Relaxed structures from a DFT study of gaseous GeMe3(SiMe3); name: trimethyl(trimethylsilyl)germane

They can include metastable forms and fragments. An ion may have rearranged or come apart. Learned potentials proposed many of the starting structures.

The neutral form of GeMe3(SiMe3) (6 C, 1 Ge, 18 H and 1 Si atoms, singlet), relaxed in ωB97X-D3(BJ):
26
pbc="F F F"
Ge -0.447 -1.034 -0.228
C 0.969 -2.327 -0.643
H 0.538 -3.316 -0.863
H 1.661 -2.435 0.206
H 1.551 -2.003 -1.519
C -1.46 -1.707 1.311
H -0.812 -1.801 2.195
H -1.887 -2.698 1.09
H -2.287 -1.025 1.563
C -1.66 -0.94 -1.767
H -2.489 -0.242 -1.57
H -2.09 -1.93 -1.984
H -1.126 -0.593 -2.665
C -0.905 2.285 0.702
Si 0.474 1.094 0.242
C 1.682 0.952 1.674
C 1.375 1.736 -1.277
H -0.506 3.288 0.924
H -1.632 2.385 -0.12
H -1.451 1.933 1.592
H 1.181 0.573 2.579
H 2.504 0.259 1.43
H 2.126 1.931 1.918
H 1.817 2.728 -1.086
H 2.189 1.055 -1.572
H 0.689 1.831 -2.133

The cation of GeMe3(SiMe3) (6 C, 1 Ge, 18 H and 1 Si atoms, charge +1, doublet), relaxed in ωB97X-D3(BJ):
26
pbc="F F F"
Ge 0.78 0.464 0.949
C -0.171 -0.103 2.533
H 0.446 0.164 3.407
H -1.138 0.409 2.622
H -0.324 -1.191 2.544
C 0.754 2.359 0.566
H 1.318 2.87 1.364
H -0.271 2.755 0.565
H 1.238 2.579 -0.395
C 2.432 -0.463 0.564
H 2.772 -0.27 -0.463
H 2.329 -1.545 0.724
H 3.2 -0.081 1.257
C -2.438 0.151 -0.401
Si -0.786 -0.467 -0.955
C -0.501 -2.288 -0.801
C -0.065 0.35 -2.448
H -2.461 1.246 -0.303
H -2.752 -0.306 0.548
H -3.181 -0.128 -1.17
H -0.749 -2.664 0.202
H -1.168 -2.798 -1.52
H 0.533 -2.566 -1.049
H -0.184 1.443 -2.417
H 0.998 0.104 -2.586
H -0.609 -0.022 -3.336

The neutral form of GeMe2(SiMe3) (5 C, 1 Ge, 15 H and 1 Si atoms, doublet), relaxed in ωB97X-D3(BJ):
22
pbc="F F F"
Ge -0.162 -0.44 1.449
C 1.47 -1.456 1.873
H 2.358 -0.854 1.617
H 1.517 -1.695 2.946
H 1.512 -2.396 1.304
C -0.114 1.227 2.495
H 0.787 1.806 2.232
H -0.997 1.849 2.289
H -0.08 1.014 3.574
C -1.953 0.996 -1.142
Si -0.416 -0.043 -0.872
C 1.086 0.881 -1.525
C -0.572 -1.682 -1.769
H -2.095 1.217 -2.213
H -2.852 0.474 -0.779
H -1.88 1.956 -0.606
H 0.985 1.077 -2.606
H 1.21 1.85 -1.015
H 2.008 0.298 -1.371
H 0.314 -2.314 -1.596
H -1.457 -2.239 -1.425
H -0.668 -1.525 -2.856

The cation of GeMe2(SiMe3) (5 C, 1 Ge, 15 H and 1 Si atoms, charge +1, singlet), relaxed in ωB97X-D3(BJ):
22
pbc="F F F"
Ge 0.372 0.234 1.196
C 1.921 -0.616 1.949
H 2.726 0.142 1.986
H 1.725 -0.927 2.987
H 2.271 -1.469 1.352
C -0.482 1.397 2.462
H 0.262 1.918 3.084
H -1.159 2.116 1.983
H -1.079 0.755 3.137
C -1.84 0.923 -1.333
Si -0.365 -0.17 -1.065
C 1.116 0.276 -2.098
C -0.75 -1.99 -1.08
H -2.22 0.772 -2.357
H -2.66 0.686 -0.638
H -1.587 1.989 -1.229
H 0.878 0.075 -3.156
H 1.379 1.342 -2.019
H 2 -0.327 -1.839
H 0.126 -2.602 -0.818
H -1.58 -2.25 -0.404
H -1.056 -2.273 -2.101

The anion of GeMe2(SiMe3) (5 C, 1 Ge, 15 H and 1 Si atoms, charge -1, singlet), relaxed in ωB97X-D3(BJ):
22
pbc="F F F"
Ge -0.501 -0.663 1.709
C 1.404 -1.405 1.746
H 2.148 -0.703 1.326
H 1.699 -1.628 2.787
H 1.465 -2.351 1.178
C -0.036 1.227 2.339
H 0.87 1.633 1.852
H -0.873 1.921 2.143
H 0.139 1.225 3.43
C -1.958 0.953 -1.147
Si -0.471 -0.116 -0.628
C 1.051 0.847 -1.251
C -0.549 -1.658 -1.742
H -1.954 1.176 -2.229
H -2.904 0.441 -0.901
H -1.95 1.911 -0.6
H 0.987 1.062 -2.334
H 1.148 1.808 -0.717
H 1.975 0.273 -1.07
H 0.326 -2.306 -1.561
H -1.451 -2.25 -1.516
H -0.565 -1.396 -2.815
